Relaxed structures: Pbam Bi2Al4O9(010) on Cmc21 Sr2Nb2O7(010)

1 cell of Bi2Al4O9(010) on 2 of Sr2Nb2O7(010), with [001] along [001]; the film is strained by +2.9% and +0.6% in the plane and −1.4% along its normal. The learned potential PET-MAD placed the film on the substrate, for up to three pairs of terminations. DFT then relaxed up to 6 Å on each side of the interface, with the rest of the substrate held and the rest of the film rigid, and the same atoms of each slab alone.

The interface (20 Al, 10 Bi, 16 Nb, 101 O and 16 Sr atoms), relaxed in r2SCAN+rVV10:
163
Lattice="0 5.7132 0 -7.9218 0 0 0 0 61.44" pbc="T T F"
O -7.919 1.044 6.671
O -3.958 1.044 6.671
O -7.919 3.892 7.049
O -3.958 3.892 7.049
Sr -5.94 2.408 7.36
Sr -1.979 2.408 7.36
Nb -7.917 5.456 7.942
Nb -3.957 5.456 7.942
O -5.94 5.666 8.324
O -1.979 5.666 8.324
O -7.92 1.749 9.351
O -3.959 1.749 9.351
O -7.92 4.607 9.896
O -3.959 4.607 9.896
Nb -7.91 2.877 10.807
Nb -3.949 2.877 10.807
Sr -5.936 0.021 10.959
Sr -1.975 0.021 10.959
O -5.94 2.993 11.041
O -1.979 2.993 11.041
O -3.961 1.424 12.148
O 0 1.424 12.148
O -3.961 4.28 12.564
O 0 4.28 12.564
O -5.941 0.142 13.659
O -1.98 0.142 13.659
Sr -5.941 2.875 13.733
Sr -1.98 2.875 13.733
Nb -3.961 0.006 13.91
Nb 0 0.006 13.91
O -3.961 1.74 14.828
O 0 1.74 14.828
O -3.961 4.558 15.33
O 0 4.558 15.33
O -5.941 2.883 16.383
O -1.98 2.883 16.383
Nb -3.961 2.689 16.685
Nb 0 2.689 16.685
O -3.961 1.18 17.697
O 0 1.18 17.697
Sr -5.941 5.352 17.853
Sr -1.98 5.352 17.853
O -3.961 3.9 18.099
O 0 3.9 18.099
O -5.941 1.043 19.939
O -1.98 1.043 19.939
Sr -3.961 2.495 20.185
Sr 0 2.495 20.185
O -5.941 4.036 20.341
O -1.98 4.036 20.341
Nb -5.941 5.546 21.353
Nb -1.98 5.546 21.353
O -3.961 0.026 21.655
O 0 0.026 21.655
O -5.941 1.701 22.707
O -1.98 1.701 22.707
O -5.941 4.597 23.21
O -1.98 4.597 23.21
Nb -5.941 2.863 24.128
Nb -1.98 2.863 24.128
Sr -3.961 0.018 24.305
Sr 0 0.018 24.305
O -3.961 2.998 24.379
O 0 2.998 24.379
O -5.941 1.424 25.474
O -1.98 1.424 25.474
O -5.941 4.28 25.89
O -1.98 4.28 25.89
O -0.003 0.26 26.929
O -3.955 0.036 27.045
Sr -3.985 2.885 27.047
Sr -7.9 2.891 27.12
Nb -5.955 0.025 27.235
Nb -1.963 0.017 27.21
O -5.876 1.72 28.178
O -2.041 1.744 28.158
O -6.232 4.55 28.619
O -1.695 4.555 28.618
O -7.918 2.548 29.747
O -3.964 3.095 29.723
Nb -2.046 2.718 29.998
Nb -5.939 2.691 30.117
Sr -7.891 5.509 30.449
O -2.145 1.218 31.048
O -5.781 1.152 31.051
O -1.793 3.982 31.343
O -6.112 3.992 31.386
Sr -3.963 5.252 31.806
Bi -1.795 2.384 33.414
O -3.116 0.843 33.849
O -3.173 3.826 33.926
Al -2.804 5.217 34.942
O -1.029 5.205 35.386
O -1.105 2.348 35.543
Al -0.154 0.883 36.299
Al -0.156 3.815 36.3
O -3.779 5.268 36.389
O -6.949 2.351 36.664
O -6.859 5.208 36.689
Bi -2.805 2.336 37.399
Al -5.198 5.221 37.382
O -1.169 0.912 37.832
O -1.173 3.786 37.83
O -5.105 0.922 38.484
O -5.096 3.795 38.473
Bi -6.647 2.362 38.807
Al -1.375 5.204 38.901
O -3.03 5.21 39.48
O -3.022 2.353 39.551
Al -4.113 0.864 40.144
Al -4.112 3.844 40.144
O -0.152 5.204 40.145
O -5.205 2.353 40.702
O -5.196 5.214 40.842
Bi -1.537 2.362 41.431
Al -6.874 5.208 41.419
O -3.101 0.921 41.796
O -3.099 3.78 41.804
O -7.063 0.92 42.482
O -7.057 3.778 42.48
Bi -5.498 2.355 42.849
Al -2.915 5.212 42.862
O -1.238 5.213 43.438
O -1.246 2.354 43.577
Al -0.155 0.866 44.134
Al -0.152 3.846 44.136
O -4.118 5.214 44.135
O -6.984 2.359 44.696
O -6.992 5.213 44.835
Bi -2.728 2.353 45.424
Al -5.315 5.212 45.412
O -1.169 0.93 45.795
O -1.163 3.789 45.789
O -5.129 0.93 46.471
O -5.128 3.789 46.478
Bi -6.689 2.35 46.842
Al -1.351 5.212 46.855
O -3.028 5.209 47.434
O -3.02 2.357 47.571
Al -4.113 0.864 48.13
Al -4.112 3.844 48.129
O -0.152 5.204 48.131
O -5.205 2.353 48.688
O -5.205 5.204 48.804
Bi -1.548 2.291 49.426
Al -6.864 5.246 49.4
O -3.079 3.754 49.732
O -3.155 0.895 49.821
O -7.079 0.949 50.474
O -7.087 3.817 50.475
Bi -5.358 2.484 50.862
Al -3.034 5.138 50.854
O -1.296 2.383 51.556
O -1.419 5.238 51.624
O -4.492 4.752 51.743
Al -0.183 0.936 51.984
Al -0.208 3.859 51.996
O -7.215 5.264 52.847
O -7.319 2.433 52.927
Al -5.419 5.203 53.163
O -4.91 1.12 53.543
O -5.226 4.043 54.447
Bi -6.129 2.269 54.7

The strained slab of Pbam Bi2Al4O9(010) alone (20 Al, 10 Bi and 45 O atoms), relaxed in r2SCAN+rVV10:
75
Lattice="0 5.7132 0 -7.9218 0 0 0 0 34.56" pbc="T T F"
Bi -2.064 2.267 6.714
O -3.005 4.019 6.98
O -3.304 1.11 7.834
Al -2.794 5.198 8.244
O -0.916 2.424 8.509
O -0.995 5.256 8.559
Al -0.106 0.924 9.429
Al -0.08 3.853 9.418
O -3.718 4.763 9.671
O -6.91 2.373 9.848
O -6.793 5.229 9.791
Bi -2.839 2.475 10.541
Al -5.177 5.134 10.565
O -1.133 0.941 10.943
O -1.121 3.813 10.941
O -5.059 0.89 11.595
O -5.146 3.755 11.689
Bi -6.662 2.285 11.979
Al -1.349 5.238 12.02
O -3.009 5.2 12.615
O -3.013 2.367 12.688
Al -4.1 0.856 13.291
Al -4.098 3.836 13.29
O -0.138 5.196 13.291
O -5.192 2.344 13.849
O -5.183 5.205 13.989
Bi -1.524 2.353 14.577
Al -6.861 5.2 14.566
O -3.087 0.913 14.943
O -3.086 3.772 14.951
O -7.049 0.912 15.629
O -7.043 3.77 15.627
Bi -5.485 2.346 15.996
Al -2.902 5.204 16.009
O -1.224 5.205 16.585
O -1.233 2.346 16.724
Al -0.142 0.858 17.281
Al -0.139 3.838 17.283
O -4.104 5.206 17.281
O -6.971 2.351 17.842
O -6.979 5.204 17.981
Bi -2.715 2.345 18.57
Al -5.301 5.204 18.559
O -1.155 0.922 18.942
O -1.15 3.781 18.936
O -5.116 0.922 19.618
O -5.115 3.781 19.624
Bi -6.676 2.342 19.989
Al -1.338 5.204 20.002
O -3.014 5.201 20.581
O -3.007 2.349 20.718
Al -4.1 0.856 21.276
Al -4.098 3.836 21.276
O -0.138 5.196 21.277
O -5.192 2.344 21.834
O -5.191 5.196 21.95
Al -6.85 5.237 22.546
Bi -1.534 2.283 22.573
O -3.065 3.746 22.879
O -3.142 0.886 22.968
O -7.066 0.941 23.62
O -7.073 3.809 23.621
Bi -5.345 2.475 24.009
Al -3.02 5.13 24
O -1.283 2.375 24.703
O -1.405 5.23 24.771
O -4.479 4.744 24.89
Al -0.17 0.928 25.13
Al -0.195 3.851 25.143
O -7.202 5.256 25.994
O -7.305 2.424 26.073
Al -5.406 5.195 26.309
O -4.896 1.112 26.689
O -5.213 4.035 27.594
Bi -6.116 2.261 27.846
